Relaxed surfaces of RbTi3Sc3N7 (R3m)

Miller indices refer to the conventional cell with roughly a = 3.1 Å, c = 57.8 Å. A slab's termination, or an adsorbate's site, needn't be the most stable one. Unless it was free, the lattice is the bulk crystal's, which may come from another functional.

A (0001) slab (14 N, 2 Rb, 6 Sc and 6 Ti atoms), relaxed in r2SCAN with the first 18 atoms held:
28
Lattice="3.1016 0 0 0 5.3721 0 0 0 35.1695" pbc="T T F"
N 0 0 12.473
N 1.551 2.686 12.473
Sc 1.551 0.895 13.752
Sc 0 3.581 13.752
N 0 1.791 15.087
N 1.551 4.477 15.087
Ti 0 0 16.285
Ti 1.551 2.686 16.285
N 1.551 0.895 17.468
N 0 3.581 17.468
Sc 0 1.791 18.809
Sc 1.551 4.477 18.809
N 0 0 20.104
N 1.551 2.686 20.104
Sc 1.551 0.895 21.423
Sc 0 3.581 21.423
N 0 1.791 22.709
N 1.551 4.477 22.709
Rb 0 5.342 8.105
N 1.551 0.883 10.241
N 0 3.595 10.269
Ti 0 1.806 11.086
Ti 1.551 4.464 11.141
Ti 1.551 2.701 24.031
Ti 0 5.357 24.087
N 1.551 0.909 24.939
N 0 3.569 24.912
Rb 0 1.823 27.043

A (0 1 -1 11) slab (35 N, 5 Rb, 15 Sc and 15 Ti atoms), relaxed in r2SCAN with the first 24 atoms held:
70
Lattice="3.1016 0 0 1.5508 21.6406 0 0 0 27.6718" pbc="T T F"
Ti 3.102 9.428 11.737
N 1.551 15.522 11.836
N 1.551 7.836 11.93
Sc 3.102 6.284 12.142
N 1.551 4.702 12.339
Sc 3.102 3.141 12.547
N 1.551 1.54 12.734
Ti 3.102 0.079 12.992
N 3.102 20.245 13.244
Sc 1.551 18.649 13.434
N 3.102 17.103 13.649
N 3.102 9.416 13.743
Ti 1.551 15.508 13.84
Rb 1.551 11.853 13.983
Ti 1.551 8.205 14.129
N 3.102 14.299 14.227
N 3.102 6.614 14.321
Sc 1.551 5.062 14.533
N 3.102 3.479 14.73
Sc 1.551 1.919 14.938
N 3.102 0.317 15.125
Ti 3.102 20.497 15.384
N 1.551 19.023 15.636
Sc 3.102 17.426 15.826
N 1.551 3.54 8.093
Rb 1.551 14.108 8.284
Ti 3.102 2.496 8.376
N 1.551 0.864 8.6
Sc 1.551 21.032 8.714
N 3.102 19.46 8.943
N 3.102 11.773 9.023
Ti 1.551 17.985 9.346
Ti 1.551 10.691 9.47
N 3.102 16.73 9.458
N 3.102 9.039 9.636
Sc 1.551 7.601 9.776
Sc 1.551 4.535 9.981
N 3.102 5.987 9.984
N 3.102 2.703 10.357
Ti 1.551 1.257 10.614
N 1.551 21.436 10.862
Sc 3.102 19.897 11.101
N 1.551 18.297 11.248
N 1.551 10.662 11.426
Rb 3.102 13.153 11.402
Ti 3.102 16.634 11.449
N 1.551 15.903 16.062
N 1.551 8.183 16.178
Ti 3.102 14.272 16.229
Ti 3.102 7.055 16.506
Rb 3.102 10.559 16.538
N 1.551 13.071 16.572
N 1.551 5.378 16.747
Sc 3.102 3.762 16.884
N 1.551 2.248 17.165
Sc 3.102 0.651 17.299
N 3.102 20.74 17.563
Ti 1.551 19.181 17.724
N 3.102 17.872 17.978
Sc 1.551 16.121 18.196
N 3.102 14.732 18.378
Ti 1.551 13.03 18.532
Ti 1.551 5.682 18.638
N 3.102 6.903 18.561
N 3.102 11.961 18.95
N 3.102 4.133 19.071
Sc 1.551 2.635 19.284
N 3.102 0.977 19.562
Rb 1.551 9.47 19.555
Sc 3.102 21.211 19.657

A (0 1 -1 11) slab (35 N, 5 Rb, 15 Sc and 15 Ti atoms), relaxed in r2SCAN with the first 25 atoms held:
70
Lattice="3.1016 0 0 1.5508 21.6406 0 0 0 27.6692" pbc="T T F"
Sc 1.551 4.364 11.846
N 3.102 2.762 12.033
Ti 1.551 1.301 12.292
N 1.551 21.468 12.544
Sc 3.102 19.871 12.734
N 1.551 18.325 12.949
N 1.551 10.639 13.042
Ti 3.102 16.731 13.139
Rb 3.102 13.075 13.282
Ti 3.102 9.428 13.429
N 1.551 15.522 13.527
N 1.551 7.836 13.621
Sc 3.102 6.284 13.833
N 1.551 4.702 14.03
Sc 3.102 3.141 14.238
N 1.551 1.54 14.425
Ti 3.102 0.079 14.684
N 3.102 20.245 14.936
Sc 1.551 18.649 15.125
N 3.102 17.103 15.341
N 3.102 9.416 15.434
Ti 1.551 15.508 15.531
Rb 1.551 11.853 15.674
Ti 1.551 8.205 15.821
N 3.102 14.299 15.919
Rb 3.102 15.377 7.646
Sc 1.551 0.527 8.027
N 1.551 20.783 8.206
N 1.551 12.983 8.306
Ti 3.102 11.904 8.74
N 1.551 18.006 8.727
Ti 3.102 19.192 8.666
N 1.551 10.231 8.899
Sc 3.102 8.804 9.06
N 1.551 7.115 9.233
Sc 3.102 5.677 9.445
N 1.551 3.94 9.687
Ti 3.102 2.617 9.953
N 1.551 1.053 10.112
Sc 1.551 21.174 10.413
N 3.102 19.541 10.549
N 3.102 11.881 10.7
Rb 1.551 14.381 10.712
Ti 1.551 17.877 10.801
Ti 1.551 10.67 11.028
N 3.102 16.749 11.112
N 3.102 9.046 11.206
Sc 1.551 7.533 11.424
N 3.102 5.918 11.602
N 3.102 6.593 16.029
Sc 1.551 4.982 16.198
N 3.102 3.477 16.445
Sc 1.551 1.922 16.624
N 3.102 0.348 16.82
Ti 3.102 20.53 17.078
N 1.551 19.108 17.304
N 1.551 15.867 17.646
Sc 3.102 17.246 17.657
N 1.551 8.11 17.827
Ti 3.102 14.192 17.837
Ti 3.102 6.883 17.949
N 1.551 13.102 18.212
N 1.551 5.386 18.355
Sc 3.102 3.823 18.608
N 1.551 2.289 18.825
Rb 3.102 10.716 18.81
Sc 3.102 0.728 18.991
N 3.102 20.896 19.068
Ti 1.551 19.263 19.292
N 3.102 18.228 19.568

A (01-18) slab (35 N, 5 Rb, 15 Sc and 15 Ti atoms), relaxed in r2SCAN with the first 36 atoms held:
70
Lattice="3.1016 0 0 0 20.5577 0 0 0 30.9198" pbc="T T F"
Ti 1.551 17.612 12.373
Sc 0 5.179 12.527
N 1.551 3.61 12.9
Rb 1.551 13.998 12.94
N 0 16.456 12.899
N 0 11.55 12.985
Ti 0 2.189 13.327
Ti 1.551 10.392 13.51
N 1.551 0.754 13.748
N 0 8.834 13.886
Sc 0 19.748 14.122
Sc 1.551 7.317 14.278
N 1.551 18.238 14.516
N 0 5.768 14.657
Ti 0 16.676 14.891
Sc 1.551 4.243 15.045
N 0 2.674 15.417
N 1.551 15.521 15.417
N 1.551 10.614 15.503
Rb 0 13.062 15.458
Ti 1.551 1.253 15.844
Ti 0 9.456 16.028
N 0 20.376 16.266
N 1.551 7.898 16.404
Sc 1.551 18.812 16.64
Sc 0 6.381 16.795
N 0 17.302 17.034
N 1.551 4.832 17.175
Ti 1.551 15.74 17.409
Sc 0 3.307 17.563
N 1.551 1.738 17.935
N 0 14.585 17.934
N 0 9.678 18.021
Rb 1.551 12.126 17.976
Ti 0 0.317 18.362
Ti 1.551 8.521 18.546
N 0 13.004 7.921
Ti 1.551 12.104 8.484
N 0 10.505 8.965
Sc 1.551 9.152 9.274
N 0 7.502 9.641
Rb 0 14.949 9.557
Sc 1.551 6.116 10.012
N 0 4.414 10.458
N 1.551 12.484 10.469
Ti 0 11.334 10.94
Ti 1.551 3.125 10.983
N 0 1.665 11.251
N 1.551 9.709 11.379
Sc 1.551 0.127 11.647
Sc 0 8.258 11.749
N 0 19.096 11.929
N 1.551 6.655 12.122
N 1.551 19.439 18.779
N 0 7.041 18.995
Sc 0 17.819 19.118
Sc 1.551 5.421 19.306
N 1.551 16.409 19.537
N 0 3.905 19.715
Sc 1.551 2.362 20.036
Ti 0 14.782 19.971
N 0 0.822 20.413
N 1.551 13.652 20.456
Ti 1.551 19.921 20.679
N 0 18.663 21.191
Rb 0 11.188 21.368
Sc 1.551 16.986 21.62
N 0 15.657 21.955
Ti 1.551 14.046 22.445
N 0 13.148 23.003
